Relaxed structures from a DFT study of interstitial H in amorphous In-Ga-Zn oxide (In:Ga:Zn = 1:3:2)

They can include metastable forms and reference structures, such as a clean host or a free molecule. Learned potentials proposed many of the starting structures, and made any amorphous part.

A periodic cell (Ga36HIn12O96Zn24, charge -1), relaxed in r2SCAN:
169
Lattice="12.7676 0 0 0 12.7676 0 0 0 12.7676" pbc="T T T"
In 2.99 2.407 0.036
Ga 2.503 5.897 0.024
O 8.79 6.302 0.184
O 11.374 0.332 0.38
O 3.613 4.435 0.367
Ga 8.854 4.092 0.523
O 5.646 6.42 0.46
Ga 7.251 7.381 0.463
In 12.385 4.368 0.622
O 4.312 9.124 0.69
O 7.249 9.426 0.696
O 0.503 8.496 0.939
Zn 9.474 0.341 0.985
O 6.536 0.95 1.134
Ga 2.421 9.166 1.065
Ga 11.759 9.508 1.12
Ga 8.861 10.235 1.055
Ga 12.59 1.389 1.257
O 9.034 2.18 1.265
O 11.588 6.366 1.28
O 10.044 8.831 1.281
O 6.863 3.976 1.394
O 2.566 7.274 1.425
Zn 2.479 12.278 1.606
O 1.22 5.205 1.731
Ga 5.492 12.351 1.651
Zn 4.452 6.989 1.922
Zn 5.69 9.568 1.913
Ga 7.355 2.289 2.026
Ga 0.568 6.958 2.022
O 2.523 2.604 2.146
O 11.965 2.902 2.136
In 9.634 6.692 2.229
O 9.482 4.551 2.326
O 0.842 0.36 2.377
O 7.617 7.284 2.354
O 2.272 10.487 2.37
O 9.076 11.5 2.42
Ga 2.601 4.339 2.636
O 4.063 0.082 2.686
O 11.895 10.275 2.785
O 6.035 11.145 2.935
Zn 5.91 4.587 3.023
O 4.095 5.396 3.067
H 5.214 3.077 3.27
Ga 10.586 3.413 3.252
O 5.241 8.248 3.284
Zn 2.026 1.566 3.717
In 0.803 11.315 3.651
O 7.263 1.952 3.823
O 0.265 7.617 3.763
Zn 10.437 11.362 3.814
Zn 11.37 8.6 3.931
Zn 7.663 10.996 3.916
Ga 6.872 7.582 4.043
O 10.01 7.233 4.196
O 10.217 1.882 4.264
O 1.823 4.753 4.308
O 6.648 5.729 4.444
Ga 4.136 12.09 4.391
Zn 5.373 2.009 4.606
O 11.417 4.433 4.608
O 7.76 9.153 4.62
O 2.281 12.525 4.711
Zn 3.402 5.868 4.816
O 2.947 7.724 4.804
O 11.967 12.194 4.76
Ga 8.568 1.349 4.875
Ga 4.405 8.794 4.871
O 8.732 12.227 5.017
O 3.464 2.356 5.13
Ga 0.381 4.015 5.082
O 0.679 2.172 5.188
Ga 1.252 8.177 5.224
O 10.684 9.89 5.207
O 3.853 10.456 5.254
O 5.462 0.142 5.402
Zn 10.089 5.706 5.443
O 1.02 10.03 5.497
In 11.661 1.229 5.695
O 5.695 7.904 5.813
O 8.717 4.373 5.956
Ga 6.955 4.814 6.003
In 9.183 8.764 6.07
O 5.789 3.335 6.29
Zn 2.36 1.184 6.426
Ga 2.388 11.034 6.533
Ga 3.881 3.461 6.573
In 11.966 10.945 6.567
O 8.467 1.577 6.72
O 3.439 5.272 6.665
O 0.47 4.612 6.868
O 9.851 7.041 6.903
O 1.014 7.414 6.883
Ga 8.827 12.21 6.901
O 3.392 12.45 7.141
O 10.639 12.583 7.2
O 0.83 12.2 7.335
Ga 5.241 12.401 7.277
O 11.31 2.365 7.404
Zn 9.362 3.307 7.447
Ga 1.803 5.821 7.377
Ga 5.803 7.443 7.548
O 8.899 10.329 7.525
Zn 6.769 2.054 7.599
O 6.479 5.721 7.572
O 7.174 12.179 7.682
O 2.888 2.586 7.835
O 5.275 10.544 7.917
O 11.789 9.521 8.022
Ga 12.139 3.845 8.089
O 2.4 9.898 8.071
Zn 0.775 8.785 8.347
O 7.091 8.485 8.401
Ga 7.101 10.406 8.369
O 5.383 1.127 8.459
O 10.485 4.639 8.47
O 4.32 7.676 8.594
Ga 4.034 9.518 8.847
Zn 10.898 0.942 8.858
O 7.656 3.326 8.881
In 10.141 6.7 8.887
Zn 10.28 10.049 9.08
Ga 1.239 12.287 9.135
O 1.88 5.791 9.181
Ga 6.929 5.012 9.266
In 3.816 1.81 9.584
O 12.625 3.733 9.843
Zn 3.778 6.111 9.76
O 8.246 6.165 9.79
O 12.723 0.826 9.945
O 10.175 11.909 9.933
O 2.88 12.644 9.87
Ga 7.821 7.976 10.048
O 9.585 8.481 9.956
O 10.014 2.184 10.089
O 5.374 5.027 10.232
O 0.749 8.168 10.211
O 7.457 10.62 10.214
O 0.393 11.051 10.177
Ga 0.596 6.329 10.424
Ga 8.259 2.468 10.474
Zn 10.747 3.993 10.45
O 11.469 6.274 10.474
O 4.449 9.846 10.624
Ga 0.668 2.374 10.734
O 7.605 0.786 10.83
O 2.425 2.721 10.775
Ga 8.534 11.974 10.807
Ga 0.603 9.589 11.315
O 3.239 6.881 11.432
O 6.653 8.074 11.432
In 11.722 12.119 11.371
In 3.459 11.501 11.537
O 4.91 2.337 11.624
O 7.764 3.718 11.73
Zn 6.281 10.137 11.727
Zn 4.636 8.064 11.823
Zn 6.074 0.882 11.993
O 0.878 5.481 11.998
Zn 10.575 6.422 12.18
O 11.823 10.183 12.194
O 10.533 4.299 12.343
In 5.648 4.387 12.291
O 2.052 10.144 12.274
O 9.014 11.603 12.547
O 0.512 2.472 12.616
O 5.387 11.777 12.567
O 2.8 0.324 12.729

A periodic cell (Ga36HIn12O96Zn24, charge -1), relaxed in HSE06:
169
Lattice="12.7676 0 0 0 12.7676 0 0 0 12.7676" pbc="T T T"
In 3.007 2.4 0.024
Ga 2.497 5.893 0.017
O 8.797 6.31 0.186
O 3.608 4.43 0.348
O 11.381 0.341 0.363
Ga 8.86 4.069 0.521
O 5.656 6.416 0.46
Ga 7.258 7.376 0.46
In 12.386 4.369 0.617
O 4.312 9.096 0.716
O 7.27 9.409 0.683
O 0.501 8.495 0.943
Zn 9.49 0.333 0.991
O 6.482 0.978 1.144
Ga 2.419 9.164 1.076
Ga 11.769 9.513 1.135
Ga 8.87 10.229 1.052
Ga 12.591 1.395 1.246
O 9.007 2.168 1.252
O 11.59 6.358 1.281
O 10.059 8.838 1.287
O 6.858 3.977 1.389
O 2.553 7.268 1.417
Zn 2.476 12.292 1.621
O 1.218 5.202 1.716
Ga 5.498 12.342 1.657
Zn 4.446 7 1.914
Zn 5.716 9.55 1.907
Ga 7.337 2.294 2.025
Ga 0.567 6.954 2.018
O 2.533 2.601 2.13
O 11.953 2.903 2.118
In 9.631 6.679 2.221
O 9.485 4.541 2.315
O 0.83 0.364 2.371
O 7.624 7.285 2.355
O 2.244 10.49 2.365
O 9.104 11.489 2.417
Ga 2.602 4.336 2.614
O 4.071 0.035 2.702
O 11.91 10.274 2.798
O 6.097 11.132 2.889
Zn 5.91 4.604 3.018
O 4.086 5.396 3.053
H 5.216 3.077 3.26
Ga 10.593 3.419 3.25
O 5.249 8.248 3.293
Zn 2.005 1.585 3.715
In 0.804 11.323 3.658
O 7.269 1.956 3.82
O 0.279 7.619 3.761
Zn 10.455 11.351 3.818
Zn 11.374 8.589 3.934
Zn 7.687 10.982 3.913
Ga 6.879 7.585 4.042
O 10.021 7.219 4.174
O 10.212 1.893 4.267
O 1.81 4.738 4.283
Ga 4.101 12.107 4.426
O 6.646 5.74 4.452
Zn 5.372 2.015 4.611
O 11.414 4.435 4.605
O 7.782 9.137 4.632
O 2.261 12.547 4.706
Zn 3.368 5.869 4.797
O 2.95 7.731 4.814
O 11.974 12.201 4.772
Ga 8.566 1.35 4.872
Ga 4.409 8.797 4.872
O 8.736 12.233 5.014
O 3.456 2.357 5.135
Ga 0.374 4.021 5.079
O 0.654 2.183 5.178
Ga 1.257 8.187 5.223
O 10.699 9.885 5.217
O 3.839 10.455 5.251
O 5.449 0.146 5.407
Zn 10.083 5.715 5.446
O 1.025 10.036 5.502
In 11.649 1.237 5.686
O 5.699 7.928 5.821
O 8.704 4.397 5.979
Ga 6.943 4.824 6.008
In 9.198 8.778 6.08
O 5.776 3.347 6.293
Zn 2.371 1.173 6.425
Ga 3.869 3.462 6.571
O 3.407 5.261 6.649
Ga 2.386 11.011 6.561
In 11.972 10.96 6.568
O 8.457 1.58 6.711
O 0.462 4.613 6.865
O 9.872 7.066 6.906
O 1.012 7.419 6.877
Ga 8.827 12.212 6.893
O 3.397 12.432 7.126
O 10.635 12.587 7.196
Ga 5.244 12.395 7.28
O 11.309 2.363 7.392
Ga 1.787 5.825 7.376
O 0.842 12.18 7.356
Zn 9.355 3.307 7.45
Ga 5.806 7.457 7.548
O 8.899 10.333 7.521
Zn 6.756 2.063 7.595
O 6.462 5.729 7.574
O 7.176 12.172 7.668
O 2.903 2.57 7.836
O 5.279 10.548 7.934
O 11.803 9.56 8.028
Ga 12.133 3.84 8.081
O 2.412 9.882 8.087
O 7.09 8.495 8.405
Zn 0.772 8.785 8.355
Ga 7.107 10.413 8.372
O 5.38 1.117 8.459
O 10.49 4.642 8.46
O 4.334 7.683 8.604
Zn 10.905 0.944 8.859
O 7.634 3.33 8.885
In 10.125 6.687 8.884
Ga 4.046 9.519 8.863
Zn 10.276 10.045 9.076
O 1.864 5.807 9.177
Ga 1.239 12.281 9.153
Ga 6.914 5.014 9.262
In 3.813 1.79 9.58
O 12.623 3.709 9.828
Zn 3.772 6.118 9.761
O 8.234 6.166 9.771
O 9.58 8.469 9.938
O 10.18 11.91 9.95
O 2.885 12.63 9.876
O 12.723 0.818 9.953
Ga 7.818 7.973 10.044
O 9.992 2.2 10.059
O 5.374 5.031 10.242
O 0.731 8.176 10.225
O 7.467 10.633 10.211
O 0.406 11.057 10.209
Zn 10.755 3.988 10.446
Ga 0.587 6.34 10.426
Ga 8.247 2.472 10.471
O 11.461 6.27 10.461
O 4.453 9.853 10.636
Ga 0.667 2.368 10.735
O 7.61 0.791 10.842
O 2.425 2.684 10.773
Ga 8.539 11.982 10.816
Ga 0.612 9.592 11.334
O 3.241 6.877 11.436
O 6.658 8.074 11.428
In 11.725 12.111 11.374
In 3.464 11.5 11.548
O 4.91 2.341 11.613
O 7.764 3.718 11.733
Zn 6.292 10.138 11.721
Zn 4.637 8.061 11.834
Zn 6.072 0.885 12.001
O 0.871 5.486 11.993
Zn 10.582 6.413 12.183
O 11.842 10.196 12.216
O 10.537 4.294 12.342
In 5.647 4.39 12.291
O 2.072 10.133 12.278
O 0.506 2.477 12.609
O 9.007 11.602 12.552
O 5.388 11.771 12.573
O 2.825 0.322 12.739

A periodic cell (Ga36HIn12O96Zn24, charge +1), relaxed in r2SCAN:
169
Lattice="12.7676 0 0 0 12.7676 0 0 0 12.7676" pbc="T T T"
In 2.948 2.38 0.025
Ga 2.462 5.885 0.032
O 8.808 6.372 0.193
O 11.309 0.316 0.348
O 3.558 4.418 0.398
Ga 8.954 3.955 0.507
Ga 7.234 7.364 0.465
In 12.407 4.346 0.621
O 5.685 6.318 0.572
O 4.304 9.062 0.733
O 7.25 9.352 0.803
Zn 9.414 0.305 0.962
O 0.504 8.46 0.95
Ga 8.873 10.189 1.044
O 6.643 0.811 1.147
Ga 2.401 9.15 1.087
Ga 11.767 9.473 1.114
Ga 12.533 1.359 1.223
O 9.009 2.144 1.333
O 11.588 6.319 1.296
O 10.051 8.806 1.339
O 6.636 3.844 1.454
O 2.547 7.253 1.459
Zn 2.453 12.277 1.563
Ga 5.486 12.289 1.63
O 1.243 5.172 1.723
Zn 4.403 6.995 1.948
Ga 7.294 2.249 2.024
Ga 0.562 6.918 2.042
Zn 5.655 9.547 1.962
O 2.592 2.567 2.137
O 11.917 2.87 2.115
In 9.629 6.669 2.219
O 0.812 0.344 2.334
O 9.403 4.518 2.302
O 7.508 7.028 2.425
O 2.311 10.498 2.382
O 9.086 11.472 2.417
O 4.07 0.093 2.641
Ga 2.71 4.325 2.56
Zn 6.338 5.247 2.687
O 11.93 10.254 2.769
O 5.977 11.134 3.004
O 4.248 5.295 3.072
Ga 10.55 3.4 3.231
O 5.24 8.225 3.331
In 0.806 11.311 3.64
Zn 1.974 1.564 3.655
Zn 10.499 11.334 3.72
O 0.264 7.598 3.773
Zn 7.728 10.918 3.82
O 7.063 2.078 3.856
Zn 11.365 8.574 3.93
Ga 6.867 7.614 4.148
O 10.095 1.888 4.248
O 1.881 4.699 4.25
O 10.014 7.197 4.182
Ga 4.061 11.979 4.275
O 11.414 4.391 4.583
O 6.636 5.784 4.553
O 7.832 9.139 4.572
Zn 5.352 2.039 4.705
O 11.943 12.221 4.718
O 2.283 12.555 4.654
Zn 3.455 5.809 4.769
O 2.949 7.666 4.839
Ga 8.443 1.474 4.909
Ga 4.382 8.758 4.909
Ga 0.408 4.02 5.024
O 8.383 12.338 5.018
O 3.542 2.386 5.055
O 0.684 2.156 5.164
Ga 1.252 8.164 5.226
O 10.66 9.918 5.162
O 3.824 10.431 5.25
H 6.356 12.507 5.152
O 5.463 0.055 5.389
Zn 10.07 5.671 5.438
O 1.016 10.032 5.484
In 11.605 1.263 5.64
O 8.703 4.306 5.932
O 5.739 8.008 5.875
Ga 6.952 4.789 6.04
In 9.213 8.766 6.079
O 5.771 3.311 6.337
Zn 2.294 1.168 6.369
In 11.942 10.973 6.535
Ga 3.846 3.469 6.569
Ga 2.375 11.003 6.557
O 3.431 5.268 6.652
O 8.388 1.594 6.761
O 0.48 4.602 6.819
O 9.795 7.011 6.893
O 0.986 7.417 6.885
Ga 8.744 12.222 6.87
O 3.417 12.454 7.035
O 10.566 12.589 7.131
O 0.841 12.189 7.313
O 11.296 2.35 7.378
Ga 1.794 5.829 7.359
Zn 9.344 3.298 7.478
O 8.85 10.337 7.498
Ga 5.17 12.331 7.514
O 6.469 5.697 7.604
Ga 5.794 7.416 7.577
Zn 6.724 2.064 7.698
O 7.094 12.143 7.687
O 2.861 2.525 7.776
Ga 12.139 3.84 8.037
O 11.745 9.539 7.977
O 5.229 10.495 7.999
O 2.374 9.878 8.08
Zn 0.718 8.78 8.339
O 10.484 4.64 8.428
Ga 7.084 10.356 8.383
O 7.067 8.454 8.452
O 5.36 1.105 8.564
O 4.293 7.621 8.605
Zn 10.866 0.93 8.827
O 7.634 3.326 8.937
In 10.103 6.686 8.883
Ga 3.979 9.44 8.879
Zn 10.25 10.044 9.062
Ga 1.203 12.276 9.129
O 1.864 5.766 9.166
Ga 6.903 5.009 9.308
In 3.751 1.816 9.589
O 12.622 3.723 9.795
Zn 3.748 6.058 9.778
O 8.229 6.147 9.842
O 2.876 12.614 9.809
O 12.699 0.807 9.926
O 9.565 8.477 9.947
O 10.153 11.903 9.915
O 10.009 2.195 10.064
Ga 7.807 7.959 10.096
O 0.723 8.146 10.197
O 7.431 10.601 10.226
O 0.386 11.027 10.177
O 5.349 4.984 10.271
Zn 10.759 4.008 10.412
Ga 0.57 6.301 10.399
Ga 8.267 2.455 10.506
O 11.439 6.238 10.46
O 4.408 9.81 10.642
Ga 0.63 2.364 10.714
O 2.389 2.735 10.767
Ga 8.519 11.951 10.802
O 7.608 0.773 10.857
Ga 0.592 9.558 11.314
In 11.706 12.088 11.356
O 3.243 6.846 11.454
O 6.616 8.073 11.476
In 3.419 11.482 11.506
O 4.881 2.3 11.674
Zn 6.269 10.116 11.748
O 7.768 3.658 11.821
Zn 4.569 8.101 11.806
Zn 6.065 0.856 12.006
O 0.854 5.47 11.982
Zn 10.576 6.41 12.176
O 11.806 10.15 12.19
In 5.596 4.334 12.324
O 10.557 4.266 12.328
O 2.041 10.11 12.282
O 8.972 11.55 12.546
O 0.493 2.442 12.601
O 5.36 11.733 12.561
O 2.749 0.299 12.676

A periodic cell (Ga36HIn12O96Zn24, charge +1), relaxed in HSE06:
169
Lattice="12.7676 0 0 0 12.7676 0 0 0 12.7676" pbc="T T T"
In 2.964 2.376 0.018
Ga 2.456 5.89 0.024
O 8.836 6.462 0.174
O 11.316 0.324 0.334
O 3.544 4.419 0.384
Ga 9.025 3.858 0.498
Ga 7.237 7.372 0.456
In 12.42 4.352 0.614
O 5.701 6.311 0.574
O 4.301 9.038 0.758
O 7.263 9.344 0.799
Zn 9.431 0.273 0.986
O 0.501 8.466 0.956
Ga 8.879 10.178 1.05
Ga 2.396 9.152 1.098
Ga 11.779 9.489 1.13
O 6.632 0.802 1.156
Ga 12.535 1.366 1.212
O 8.991 2.11 1.346
O 11.593 6.311 1.289
O 2.533 7.252 1.447
O 10.073 8.825 1.37
O 6.543 3.804 1.478
Zn 2.45 12.296 1.58
Ga 5.49 12.275 1.637
O 1.241 5.176 1.713
Zn 4.395 7.009 1.934
Ga 7.269 2.246 2.023
Ga 0.558 6.92 2.038
Zn 5.674 9.529 1.962
O 2.6 2.569 2.122
O 11.897 2.875 2.088
In 9.622 6.656 2.193
O 0.801 0.355 2.334
O 9.406 4.499 2.265
O 7.508 7.019 2.422
O 2.285 10.506 2.377
O 9.101 11.457 2.423
Ga 2.712 4.328 2.536
O 4.077 0.062 2.654
Zn 6.324 5.255 2.672
O 11.949 10.264 2.783
O 6.008 11.119 2.983
O 4.229 5.311 3.058
Ga 10.556 3.407 3.23
O 5.248 8.22 3.339
In 0.808 11.323 3.648
Zn 1.961 1.586 3.653
Zn 10.514 11.318 3.729
O 0.269 7.603 3.77
Zn 7.735 10.905 3.825
O 7.066 2.071 3.857
Zn 11.356 8.558 3.925
O 10.015 7.175 4.145
Ga 6.874 7.605 4.143
O 1.868 4.683 4.226
O 10.093 1.903 4.257
Ga 4.04 11.993 4.3
O 11.411 4.397 4.573
O 6.635 5.784 4.552
O 7.843 9.121 4.587
O 2.272 12.573 4.649
Zn 5.356 2.041 4.718
O 11.946 12.226 4.734
Zn 3.416 5.815 4.751
O 2.948 7.679 4.843
Ga 8.443 1.466 4.904
Ga 4.388 8.759 4.908
Ga 0.401 4.026 5.019
O 8.387 12.336 5.019
O 3.54 2.385 5.062
H 6.346 12.507 5.137
O 0.661 2.166 5.154
Ga 1.252 8.176 5.222
O 10.674 9.906 5.172
O 3.817 10.429 5.241
O 5.462 0.057 5.38
Zn 10.061 5.686 5.435
O 1.022 10.041 5.487
In 11.598 1.269 5.633
O 5.736 8.014 5.88
O 8.691 4.334 5.957
Ga 6.939 4.8 6.043
In 9.217 8.784 6.09
O 5.761 3.321 6.339
Zn 2.309 1.159 6.366
In 11.947 10.986 6.535
Ga 3.836 3.472 6.567
O 3.401 5.259 6.636
Ga 2.377 10.988 6.574
O 8.377 1.597 6.752
O 0.472 4.605 6.812
O 9.822 7.043 6.891
O 0.985 7.422 6.877
Ga 8.743 12.226 6.867
O 3.43 12.437 7.015
O 10.561 12.592 7.13
O 0.855 12.175 7.33
O 11.295 2.348 7.366
Ga 1.779 5.833 7.356
Zn 9.341 3.297 7.475
O 8.848 10.343 7.498
Ga 5.173 12.323 7.523
O 6.45 5.702 7.608
Ga 5.799 7.429 7.578
Zn 6.715 2.073 7.699
O 7.092 12.137 7.676
O 2.877 2.512 7.776
Ga 12.135 3.834 8.025
O 11.763 9.582 7.987
O 5.236 10.497 8.019
O 2.386 9.866 8.088
Zn 0.717 8.782 8.341
O 10.49 4.644 8.413
Ga 7.091 10.361 8.39
O 7.069 8.462 8.456
O 5.356 1.097 8.564
O 4.31 7.628 8.619
Zn 10.873 0.933 8.829
In 10.087 6.675 8.874
Ga 3.988 9.441 8.891
O 7.61 3.327 8.953
Zn 10.249 10.041 9.062
Ga 1.203 12.272 9.142
O 1.854 5.782 9.16
Ga 6.887 5.012 9.307
In 3.746 1.796 9.582
O 12.626 3.698 9.775
Zn 3.747 6.063 9.783
O 8.217 6.147 9.823
O 2.879 12.602 9.813
O 12.701 0.8 9.934
O 9.56 8.464 9.926
O 10.159 11.902 9.935
O 9.99 2.212 10.038
Ga 7.805 7.955 10.095
O 0.704 8.155 10.205
O 7.441 10.615 10.225
O 0.401 11.038 10.209
O 5.355 4.985 10.295
Zn 10.772 4.007 10.395
O 11.437 6.233 10.438
Ga 0.565 6.314 10.396
Ga 8.258 2.456 10.509
Ga 0.633 2.359 10.713
O 4.403 9.824 10.651
O 2.394 2.7 10.766
Ga 8.527 11.956 10.816
O 7.615 0.773 10.871
Ga 0.599 9.561 11.329
In 11.709 12.083 11.361
O 3.244 6.848 11.455
O 6.613 8.085 11.469
In 3.414 11.486 11.518
O 4.884 2.303 11.678
Zn 6.271 10.125 11.738
Zn 4.559 8.114 11.81
O 7.793 3.634 11.858
Zn 6.068 0.858 12.021
O 0.849 5.482 11.975
Zn 10.591 6.418 12.167
O 11.823 10.163 12.209
In 5.591 4.33 12.341
O 10.582 4.26 12.316
O 2.058 10.098 12.284
O 0.49 2.448 12.595
O 8.972 11.537 12.553
O 5.351 11.726 12.57
O 2.763 0.299 12.685

A periodic cell (Ga36HIn12O96Zn24, charge +1), relaxed in r2SCAN:
169
Lattice="12.7676 0 0 0 12.7676 0 0 0 12.7676" pbc="T T T"
In 2.969 2.329 0.006
Ga 2.476 5.839 0.035
O 8.787 6.305 0.159
O 11.326 0.316 0.322
O 3.582 4.367 0.383
Ga 8.781 4.379 0.411
Ga 7.191 7.33 0.44
In 12.401 4.312 0.56
O 5.729 6.192 0.625
O 4.309 8.981 0.746
O 7.226 9.261 0.748
O 0.505 8.402 0.941
Ga 8.862 10.023 1.049
Ga 2.394 9.099 1.097
Ga 11.779 9.435 1.146
Zn 9.565 12.701 1.096
O 6.436 1.03 1.205
Ga 12.572 1.333 1.208
O 10.083 8.644 1.188
O 11.603 6.269 1.291
O 6.995 3.895 1.388
O 2.55 7.2 1.467
Zn 2.451 12.211 1.6
O 1.257 5.113 1.694
Ga 5.48 12.332 1.655
O 9.081 1.617 1.906
Zn 4.414 6.988 1.933
Zn 5.66 9.544 1.944
Ga 0.595 6.864 2.048
O 2.601 2.522 2.117
O 11.977 2.862 2.092
Ga 7.336 2.259 2.152
O 0.803 0.305 2.336
O 9.479 4.489 2.255
In 9.661 6.672 2.251
O 7.555 7.026 2.399
O 2.233 10.433 2.378
O 9.104 11.243 2.408
Ga 2.738 4.277 2.546
Zn 6.357 5.239 2.636
O 4.032 0.011 2.676
H 9.494 1.562 2.802
O 11.861 10.185 2.809
O 6.051 11.118 2.905
O 4.3 5.247 3.039
Ga 10.732 3.559 3.224
O 5.267 8.201 3.312
Zn 1.998 1.521 3.652
In 0.754 11.273 3.652
O 0.295 7.532 3.775
Zn 10.355 11.264 3.936
O 7.095 2.353 3.976
Zn 11.412 8.522 3.979
Zn 7.622 11.041 3.959
Ga 6.898 7.607 4.134
O 1.934 4.685 4.228
O 10.03 7.165 4.201
O 10.123 2.096 4.277
Ga 4.084 12.027 4.378
O 6.72 5.759 4.52
O 11.509 4.528 4.596
O 7.828 9.136 4.571
Zn 3.508 5.789 4.74
O 11.939 12.175 4.748
O 2.25 12.526 4.685
O 2.975 7.636 4.8
Zn 5.423 1.849 4.857
Ga 4.397 8.749 4.886
O 8.809 12.125 4.946
Ga 0.482 4.007 5.04
O 0.66 2.15 5.112
O 3.57 2.354 5.051
Ga 8.526 2.427 5.142
Ga 1.286 8.141 5.216
O 3.8 10.4 5.238
O 10.753 9.779 5.27
O 5.477 12.751 5.385
Zn 10.151 5.694 5.509
O 1.015 9.992 5.489
In 11.601 1.216 5.641
O 5.731 7.95 5.848
O 8.663 4.168 5.927
Ga 6.887 4.806 6.048
In 9.163 8.784 6.111
Zn 2.342 1.134 6.35
O 5.785 3.303 6.388
Ga 3.854 3.445 6.549
Ga 2.364 10.983 6.539
O 3.482 5.259 6.633
In 11.943 10.93 6.593
O 8.449 1.609 6.784
O 0.561 4.586 6.821
Ga 8.784 12.295 6.753
O 9.683 6.976 6.902
O 1.029 7.406 6.884
O 3.386 12.413 7.098
O 10.615 12.59 7.168
Ga 1.856 5.831 7.35
O 0.823 12.142 7.328
Ga 5.233 12.327 7.275
O 11.346 2.361 7.357
O 8.9 10.338 7.535
O 6.511 5.732 7.598
Ga 5.821 7.455 7.573
Zn 6.75 1.987 7.718
O 7.179 12.191 7.654
O 2.843 2.519 7.754
Zn 9.4 3.219 7.777
O 5.297 10.504 7.908
Ga 12.197 3.836 8.02
O 11.771 9.494 8.058
O 2.396 9.877 8.09
O 10.566 4.712 8.361
O 7.101 8.48 8.437
Zn 0.763 8.763 8.353
Ga 7.136 10.415 8.358
O 5.354 1.038 8.495
O 4.327 7.658 8.612
Zn 10.937 0.891 8.82
Ga 4.04 9.502 8.829
O 7.597 3.322 8.93
In 10.125 6.728 8.887
Zn 10.245 10.045 9.078
Ga 1.24 12.224 9.118
O 1.897 5.756 9.158
Ga 6.91 5.019 9.299
In 3.759 1.757 9.523
O 9.964 2.317 9.827
O 12.633 3.709 9.794
Zn 3.769 6.085 9.762
O 8.252 6.138 9.831
O 2.873 12.597 9.848
O 12.715 0.78 9.918
O 9.567 8.474 9.997
O 10.189 11.914 9.951
Ga 7.801 7.952 10.08
O 5.35 4.995 10.239
O 0.755 8.119 10.212
O 7.435 10.622 10.216
O 0.435 10.999 10.203
Zn 10.79 4.081 10.41
Ga 0.599 6.283 10.387
Ga 8.274 2.459 10.494
O 11.454 6.236 10.476
O 4.462 9.85 10.611
Ga 0.66 2.338 10.684
O 2.42 2.684 10.743
Ga 8.556 11.926 10.829
O 7.706 0.784 10.968
Ga 0.624 9.526 11.335
O 6.581 8.008 11.443
In 11.764 12.056 11.358
O 3.276 6.807 11.472
In 3.447 11.476 11.525
O 4.901 2.287 11.632
O 7.749 3.693 11.743
Zn 4.509 8.171 11.737
Zn 6.309 10.11 11.744
Zn 6.088 0.858 12.018
O 0.873 5.434 11.961
Zn 10.666 6.492 12.223
O 11.863 10.145 12.234
In 5.579 4.297 12.258
O 10.501 4.262 12.317
O 2.109 10.037 12.267
O 8.971 11.397 12.54
O 0.498 2.413 12.57
O 5.41 11.747 12.582
O 2.756 0.254 12.715
